Relaxed structures: amorphous Si70Al18B12 oxynitride with 25% N

A learned potential made each cell by melting and quenching, and DFT then relaxed it at 0 K.

A cell of the glass, with its volume free (Al7B5N16O48Si27), relaxed in r2SCAN+rVV10:
103
Lattice="10.9572 0 0 0 10.9572 0 0 0 10.9572" pbc="T T T"
O 3.722 1.461 0.017
O 7.062 9.408 0.078
O 6.837 3.401 0.222
Al 2.939 8.57 0.308
O 3.505 6.882 0.478
O 10.922 0.989 0.563
Si 5.584 9.594 0.712
O 9.404 7.574 0.953
O 5.81 0.234 1.102
O 8.549 0.298 1.158
O 1.05 3.193 1.224
Si 4.569 1.236 1.357
Si 0.95 4.803 1.399
Si 6.124 3.842 1.605
O 5.489 5.32 1.595
Si 9.917 0.794 1.811
O 10.382 5.224 1.79
Al 4.611 6.777 1.883
O 5.031 2.668 1.963
O 2.345 9.124 1.982
N 4.995 8.656 2.083
Si 9.757 6.647 2.286
O 3.723 0.311 2.379
O 1.916 5.376 2.6
O 10.768 10.639 2.705
O 7.228 3.88 2.839
Al 0.728 9.149 2.833
Si 3.785 9.681 2.787
O 8.313 6.359 2.996
N 9.911 1.939 3.079
N 10.899 7.519 3.123
Si 7.658 5.12 3.819
O 4.04 6.32 3.757
Si 2.608 5.416 4.047
Si 0.028 0.979 4.129
N 1.708 0.953 4.299
Si 9.155 2.729 4.45
N 3.651 9.698 4.465
O 2.845 3.957 4.586
O 6.389 5.603 4.712
N 1.069 9.161 4.662
N 8.915 4.434 4.775
Si 0.431 7.623 4.757
Si 2.148 10.398 5.012
O 1.811 6.504 5.122
Si 5.136 6.548 5.117
O 5.672 8.052 5.085
O 6.179 10.567 5.12
O 10.057 0.082 5.152
N 8.108 1.655 5.239
Al 2.719 2.302 5.224
O 10.639 2.469 5.274
Si 5.043 9.507 5.462
O 4.425 1.869 5.741
B 8.955 0.582 5.794
Al 6.412 1.173 5.751
N 10.188 7.061 5.814
Si 9.739 5.366 6.013
O 0.214 4.666 6.328
O 2.363 10.915 6.527
N 4.264 6.282 6.551
O 1.819 2.617 6.716
Si 0.324 3.091 6.686
Al 2.581 6.844 6.881
O 8.746 0.087 7.049
O 5.07 3.933 7.046
O 4.53 9.599 7.014
Si 4.808 2.391 7.3
Si 9.507 7.371 7.389
N 6.193 1.531 7.523
N 8.944 5.749 7.468
O 8.359 8.491 7.501
N 2.154 8.508 7.552
Si 3.044 9.928 7.61
Si 4.945 5.322 7.831
O 10.209 2.823 7.864
Si 8.291 9.962 8.147
O 6.432 5.742 8.228
O 3.78 2.243 8.504
O 1.852 6.318 8.525
O 10.588 7.83 8.509
O 6.76 10.368 8.495
B 6.706 0.82 8.617
Si 7.893 5.277 8.743
Si 1.209 7.866 8.792
B 9.525 3.155 9.011
O 2.914 10.772 8.991
N 8.117 3.577 9.08
O 4.088 5.211 9.18
Si 2.995 1.334 9.545
O 9.028 10.214 9.594
O 1.546 2.011 9.739
N 7.27 1.301 9.872
N 8.25 6.268 10.028
B 7.392 2.773 10.084
Al 2.785 5.859 10.074
O 10.179 3.106 10.218
O 1.545 8.353 10.275
O 4.328 9.431 10.666
Si 7.91 10.808 10.682
Si 0.495 2.364 10.892
O 1.405 5.341 10.935
B 8.804 6.986 10.903

A cell of the glass, with its volume free (Al7B4N15O46Si26), relaxed in r2SCAN+rVV10:
98
Lattice="10.761 0 0 0 10.761 0 0 0 10.761" pbc="T T T"
O 9.514 2.015 0.014
N 6.005 4.544 0.032
N 2.216 5.93 0.089
O 8.644 8.863 0.086
O 10.517 7.078 0.206
Si 5.371 10.402 0.236
O 1.376 1.678 0.274
Si 8.948 7.319 0.477
O 6.858 10.73 0.836
N 4.336 9.602 1.219
Si 2.7 8.996 1.316
Si 9.667 2.433 1.545
Si 5.796 5.193 1.611
O 10.232 3.977 1.654
O 5.708 6.774 1.701
Si 1.635 1.175 1.787
Al 2.697 5.902 1.892
O 8.572 7.051 2.01
N 1.726 10.259 1.987
O 4.2 4.633 2.119
O 2.915 2.065 2.175
O 5.501 2.395 2.269
N 3.031 7.638 2.262
Al 4.802 8.1 2.386
N 0.036 1.289 2.518
N 8.402 2.181 2.603
Si 4.056 3.042 2.728
O 6.819 4.516 2.678
O 1.668 4.822 2.735
O 10.026 9.038 2.717
Si 6.955 2.907 2.985
Si 0.082 4.764 3.013
Si 0.309 10.229 2.965
Si 9.3 7.649 3.337
N 10.499 6.415 3.664
Al 9.738 2.06 3.991
O 5.208 8.352 4.131
O 3.831 3.067 4.294
N 10.415 3.708 4.264
O 8.161 8.132 4.38
O 0.656 10.283 4.509
O 6.817 2.636 4.569
O 2.356 6.864 4.794
Al 6.746 8.959 5.001
O 6.863 10.695 5.004
Si 0.805 6.544 5.072
Al 3.805 7.73 5.202
Si 6.622 1.396 5.605
O 9.542 1.41 5.555
B 10.345 4.276 5.561
Si 3.762 2.364 5.738
Al 1.099 9.285 5.814
O 3.046 9.296 5.787
O 2.683 1.187 6.014
O 0.541 5.187 5.951
O 5.088 1.533 6.057
N 0.219 7.769 6.081
O 4.643 6.665 6.308
N 9.234 3.976 6.473
O 7.236 5.948 6.473
O 3.483 3.646 6.669
Si 8.992 2.304 6.779
N 6.294 8.587 6.872
Si 2.878 10.565 6.876
O 7.452 1.79 6.951
Si 6.024 6.846 7.091
Si 8.444 5.207 7.319
N 1.376 10.108 7.441
Si 10.598 7.47 7.687
B 4.077 4.01 7.82
O 9.389 6.416 7.846
N 4.252 10.512 8.004
Si 5.63 9.497 8.067
O 9.775 2.046 8.163
O 5.045 3.247 8.403
O 10.221 8.92 8.374
B 0.37 9.976 8.418
O 3.529 5.098 8.498
O 7.723 4.526 8.625
O 5.972 6.475 8.693
O 1.072 6.955 8.673
O 2.835 1.435 8.849
B 4.011 0.766 8.988
O 1.35 3.715 9.232
O 8.287 0.252 9.336
O 0.157 0.133 9.439
Si 9.645 1.119 9.446
Si 6.882 5.481 9.642
N 6.107 9.507 9.65
Si 2.523 4.812 9.702
Si 2.096 2.44 9.875
O 4.814 1.085 10.144
Al 5.093 3.121 10.119
Si 1.224 7.193 10.281
Si 7.635 9.959 10.34
O 7.963 6.386 10.405
O 3.341 3.41 10.503
O 1.944 8.612 10.651

A cell of the glass, with its volume free (Al7B5N16O48Si27), relaxed in r2SCAN+rVV10:
103
Lattice="11.0258 0 0 0 11.0258 0 0 0 11.0258" pbc="T T T"
B 7.346 1.43 0.031
O 9.998 1.59 0.128
B 3.072 3.082 0.27
Si 0.488 5.284 0.269
N 10.096 6.248 0.269
O 8.43 8.248 0.419
Si 10.05 7.962 0.462
O 1.877 9.13 0.481
O 3.289 1.738 0.622
B 7.424 7.319 0.63
Al 9.51 3.049 0.85
O 11.016 3.915 0.929
O 3.374 4.137 1.069
O 1.768 5.915 1.058
O 7.742 2.159 1.192
B 3.025 5.428 1.353
Si 4.739 7.551 1.4
N 6.449 7.554 1.644
N 10.747 8.405 1.935
O 3.955 6.244 1.977
Si 1.341 8.972 2.012
O 4.342 8.947 2.174
O 1.276 10.472 2.606
O 9.131 3.215 2.713
Si 7.57 2.331 2.83
O 1.981 7.93 3.048
O 0.418 1.839 3.07
O 6.094 2.836 3.236
Si 7.085 7.724 3.223
O 8.62 8.155 3.418
Si 10.201 7.916 3.476
Si 4.823 9.525 3.631
Si 10.486 2.948 3.74
Si 0.644 0.376 3.757
N 7.655 1.065 3.931
O 6.936 6.254 3.894
O 10.522 6.41 3.968
O 6.235 8.844 4.004
N 4.664 0.101 4.108
O 0.437 4.136 4.124
O 10.153 11.017 4.26
Al 5.844 1.433 4.396
Al 2.394 7.668 4.692
O 11.013 8.709 4.683
O 3.681 8.905 4.725
Si 8.987 0.921 4.946
O 1.688 0.305 4.989
Si 0.36 5.485 4.993
O 9.74 2.403 5.051
Al 3.264 10.697 5.172
O 3.503 3.556 5.35
Si 6.841 5.885 5.449
N 1.978 5.98 5.382
O 6.333 4.352 5.592
O 5.747 6.874 6.131
Si 4.961 3.66 6.155
O 8.231 6.154 6.183
Si 2.746 4.714 6.303
O 1.836 8.67 6.341
Si 0.154 8.913 6.277
N 5.482 2.003 6.406
O 10.554 5.238 6.38
N 8.444 0.591 6.492
O 10.793 10.32 6.941
O 3.672 10.423 6.932
Si 9.546 6.286 7.101
N 4.239 4.94 7.159
N 10.354 7.799 7.178
Al 7.205 1.705 7.283
O 1.742 4.049 7.395
Si 4.922 6.452 7.46
Si 2.934 9.041 7.583
Si 9.339 10.751 7.617
Al 4.757 0.674 7.728
O 7.856 3.201 8.047
N 3.978 7.803 7.999
O 6.407 0.391 8.243
N 8.526 9.473 8.427
Si 9.635 8.228 8.716
O 9.71 0.705 8.836
O 5.81 6.481 8.839
N 9.099 6.501 8.761
O 2.021 9.3 8.847
O 0.149 2.723 8.977
Si 1.377 3.782 8.96
O 3.798 0.743 9.14
B 7.87 3.197 9.381
Si 5.022 7.805 9.44
Al 7.126 10.242 9.404
O 5.888 9.095 9.642
O 0.912 5.152 9.705
Si 10.809 1.364 9.801
N 2.547 3.034 9.927
O 7.071 2.312 10.03
N 1.194 0.4 10.092
Si 2.696 1.308 10.142
N 10.697 8.731 10.067
Si 1.138 9.677 10.15
O 8.726 4.031 10.239
Si 8.843 5.719 10.228
O 7.31 0.125 10.916
O 4.318 7.505 10.86
O 7.442 6.147 10.957

A cell of the glass, with its volume free (Al7B5N16O48Si27), relaxed in r2SCAN+rVV10:
103
Lattice="11.0493 0 0 0 11.0493 0 0 0 11.0493" pbc="T T T"
O 7.768 6.997 0.276
Si 8.186 3.381 0.403
N 0.767 5.855 0.351
O 9.777 3.835 0.46
N 2.164 8.423 0.537
Al 4.272 7.272 0.931
O 4.612 3.299 1.05
O 7.822 2.036 1.214
O 7.475 4.568 1.274
Si 10.703 4.877 1.266
O 5.436 5.993 1.268
Si 1.634 6.918 1.321
N 4.291 0.286 1.521
Si 7.093 6.116 1.464
O 1.936 1.647 1.608
O 4.951 8.648 1.688
O 3.075 6.236 1.864
Al 4.232 4.772 2.084
O 9.833 5.975 2.076
Si 1.548 9.221 2.072
Al 3.823 1.99 2.244
O 0.496 4.014 2.335
O 0.487 10.412 2.31
N 0.802 7.747 2.513
Si 4.341 9.937 2.459
Al 0.562 1.234 2.693
Si 8.245 1.518 2.696
N 9.823 1.074 2.753
N 9.181 8.53 2.837
O 3.059 3.659 2.894
O 7.341 6.862 2.881
Si 10.285 7.263 2.985
O 2.828 9.555 2.963
O 7.491 0.081 3.072
Al 9.792 10.298 3.132
B 7.88 8.104 3.279
Si 1.555 3.674 3.533
O 5.432 4.643 3.462
O 5.003 2.081 3.63
O 7.604 2.659 3.725
O 5.05 10.244 3.867
O 1.186 2.203 4.049
Si 6.105 3.121 4.097
O 7.139 8.837 4.173
Si 6.604 10.366 4.21
O 10.546 6.659 4.479
O 1.549 4.929 4.552
B 5.551 5.219 4.761
O 10.073 10.208 4.829
O 4.992 6.393 5.087
Si 0.624 5.963 5.385
N 6.237 4.173 5.504
O 6.684 0.159 5.581
Si 10.195 9.313 6.133
O 1.604 6.967 6.179
O 7.906 5.737 6.301
B 7.326 4.534 6.381
O 10.912 5.103 6.513
Si 4.9 7.224 6.512
N 9.174 8.162 6.522
O 3.718 8.353 6.477
N 0.902 9.446 6.575
O 6.387 7.733 6.885
Si 2.124 8.301 6.931
Si 7.979 7.217 7.033
Si 6.481 0.4 7.161
B 0.605 10.632 7.274
O 7.698 3.652 7.424
O 10.193 10.659 7.353
O 5.838 1.793 7.613
O 4.421 6.116 7.621
B 9.269 0.632 7.724
O 7.99 0.284 7.768
O 1.268 0.611 7.793
O 5.66 10.224 7.824
O 1.118 3.207 7.898
Si 0.33 4.625 7.957
N 9.814 1.893 8.067
Si 0.457 1.859 8.491
Si 8.899 3.278 8.588
O 8.16 6.866 8.649
O 2.147 8.382 8.585
Al 6.298 3.07 8.679
O 1.301 5.64 8.744
O 9.999 4.431 8.786
Si 4.648 5.806 9.193
N 4.969 4.141 9.405
Si 5.736 9.933 9.41
O 5.793 6.791 9.732
N 7.77 3.146 9.825
O 7.008 9.005 9.767
Si 7.273 7.42 9.853
Si 2.926 8.408 9.997
O 0.516 1.679 10.075
N 4.158 9.603 10.082
Si 1.935 5.403 10.221
N 3.364 6.583 10.206
O 5.91 0.274 10.254
N 3.564 1.603 10.289
Si 4.024 3.233 10.505
N 2.462 3.894 10.642
Si 4.38 0.247 10.893
Al 1.894 2.127 10.973

A cell of the glass, with its volume free (Al7B4N15O46Si26), relaxed in r2SCAN+rVV10:
98
Lattice="10.6893 0 0 0 10.6893 0 0 0 10.6893" pbc="T T T"
O 1.039 2.975 0.157
N 10.098 0.858 0.292
O 2.792 7.135 0.334
B 10.588 10.224 0.294
O 7.375 1.783 0.432
O 10.256 4.95 0.554
N 8.375 6.899 0.688
Al 2.444 8.782 0.712
N 9.562 9.213 0.731
Al 5.579 10.197 1.019
N 6.098 3.98 1.142
Si 6.678 7.283 1.126
Si 4.806 5.146 1.158
Si 0.306 3.748 1.347
N 3.903 9.673 1.318
Al 8.782 1.551 1.363
Si 9.678 6.153 1.44
O 0.317 7.005 1.847
O 3.521 4.5 1.928
O 7.04 8.756 1.924
O 9.761 2.869 2.069
N 5.519 6.427 2.092
Si 8.598 9.32 2.145
O 5.798 0.416 2.525
O 8.344 0.232 2.6
O 1.976 8.707 2.607
Si 6.509 3.667 2.766
O 9.169 5.518 2.832
N 0.971 4.089 2.866
Si 3.508 9.562 2.937
O 7.54 2.42 2.973
Si 1.276 7.312 3.107
Si 2.527 4.565 3.186
Si 6.977 0.938 3.423
O 2.54 6.271 3.409
O 5.205 3.16 3.522
O 9.254 8.832 3.54
O 3.063 0.226 3.725
Al 4.584 6.823 3.69
Al 10.245 3.343 3.8
O 7.044 4.792 3.847
O 4.317 8.513 3.85
Si 8.386 5.55 4.219
O 3.032 3.66 4.43
O 0.378 7.299 4.449
O 9.814 1.97 4.727
Si 4.635 3.886 4.863
Si 9.654 8.005 4.887
O 6.761 0.889 5.023
N 4.628 5.574 5.043
O 8.36 6.962 4.964
O 9.429 4.609 5.086
Si 2.502 0.347 5.243
O 1.108 10.152 5.227
O 2.212 1.764 5.886
O 5.487 3.095 6.014
B 3.626 5.855 6.115
O 3.58 10.211 6.142
Si 9.743 2.057 6.343
Si 6.465 1.812 6.393
N 9.822 8.723 6.422
O 3.693 7.193 6.502
O 2.764 4.932 6.61
Si 0.254 9.988 6.589
Al 2.11 3.271 6.835
N 0.155 3.402 6.831
Si 9.89 4.797 6.783
O 10.153 0.641 6.972
N 8.057 2.257 6.965
O 10.213 6.346 7.046
Si 4.517 10.235 7.43
N 5.422 1.011 7.55
O 8.56 4.698 7.715
B 4.115 7.638 7.723
Si 9.578 7.687 7.845
O 1.296 9.668 7.801
N 5.071 8.746 7.879
O 3.251 2.838 8.133
Si 8.217 3.253 8.371
Si 4.275 1.775 8.659
N 8.172 8.224 8.739
O 3.422 0.208 8.762
O 3.57 7.034 8.801
O 1.089 1.35 8.888
Si 1.751 10.575 9.063
O 6.854 3.454 9.193
Al 6.414 8.731 9.174
O 9.486 2.795 9.295
O 10.42 7.596 9.305
Si 0.066 2.006 9.942
O 4.88 2.114 10.13
B 3.564 6.565 10.066
Si 9.084 8.039 10.205
O 6.324 10.147 10.181
O 4.317 5.429 10.341
O 5.996 7.543 10.41
N 1.251 9.853 10.506
Si 6.298 2.806 10.58

A cell of the glass, with its volume free (Al6B4N16O45Si27), relaxed in r2SCAN+rVV10:
98
Lattice="10.8046 0 0 0 10.8046 0 0 0 10.8046" pbc="T T T"
N 8.597 8.98 0.104
Al 2.776 4.155 0.363
Si 10.335 5.34 0.579
N 0.871 9.692 0.597
O 5.314 0.862 0.663
O 0.93 1.63 0.999
O 1.212 5.362 1.108
O 2.352 7.709 1.283
N 8.102 0.065 1.545
O 2.816 3.261 1.809
O 9.373 5.48 1.829
Si 8.569 9.213 1.824
B 0.471 9.385 1.998
Si 4.76 0.485 2.139
Si 2.135 1.871 2.103
N 3.091 0.436 2.212
Si 1.999 6.439 2.204
O 10.066 8.737 2.226
N 7.683 2.918 2.53
O 5.389 9.9 2.576
Si 8.195 1.289 2.741
O 3.357 5.744 2.691
O 5.426 4.598 2.768
B 4.737 5.815 2.826
O 5.178 1.856 2.939
Al 8.918 4.308 3.026
O 5.386 6.969 3.03
Si 6.075 3.175 3.059
O 9.731 1.136 3.206
O 7.798 8.662 3.288
N 1.143 9.544 3.259
O 1.076 6.876 3.464
Al 5.823 8.557 3.525
Si 2.224 0.027 3.661
N 1.5 1.609 3.65
O 10.362 3.597 3.701
Si 10.761 2.089 4.04
O 7.342 0.732 4.066
Si 0.58 8.235 4.274
O 8.013 5.058 4.356
B 8.535 8.651 4.622
O 6.189 3.093 4.836
N 9.815 8.186 4.943
O 2.964 10.501 5.026
O 5.403 8.926 5.173
Si 6.979 1.593 5.369
Si 7.46 4.133 5.499
O 10.626 1.641 5.61
O 7.847 9.175 5.667
O 1.268 8.405 5.802
N 8.247 2.675 5.923
Si 6.374 9.582 6.25
Al 2.287 9.748 6.418
N 6.384 0.518 6.562
Si 9.548 1.956 6.754
O 6.947 4.871 6.829
Al 10.355 8.116 6.775
O 0.935 10.682 7.149
O 0.073 6.582 7.386
O 8.788 0.738 7.512
O 2.572 1.936 7.607
O 6.302 8.939 7.734
N 3.37 9.125 7.721
Si 1.083 1.304 7.839
Si 7.255 1.028 8.011
N 10.617 2.458 8.022
O 3.596 5.655 8.015
O 6.782 2.577 8.216
Si 7.166 4.147 8.287
Al 3.214 7.391 8.287
O 9.579 8.584 8.344
O 8.76 4.258 8.609
Si 0.513 6.392 8.917
B 3.569 9.854 8.901
O 0.791 4.759 8.95
N 4.307 0.383 9.051
Si 3.186 1.64 9.095
Si 10.275 3.781 9.069
Si 6.209 8.179 9.148
O 6.043 4.786 9.246
O 4.908 7.2 9.202
Si 4.61 5.538 9.28
O 7.503 7.242 9.346
N 1.757 7.41 9.423
O 1.557 0.854 9.466
N 7.186 0.407 9.58
Si 9.012 7.836 9.686
O 3.211 2.913 9.998
Si 5.598 0.038 10.14
O 9.855 0.602 10.245
N 10.082 6.557 10.166
O 3.196 9.422 10.174
O 5.793 9.23 10.312
Si 8.433 10.696 10.647
O 10.176 3.822 10.716
O 3.908 5.348 10.704
Si 1.973 8.501 10.719
Si 0.575 0.443 10.789
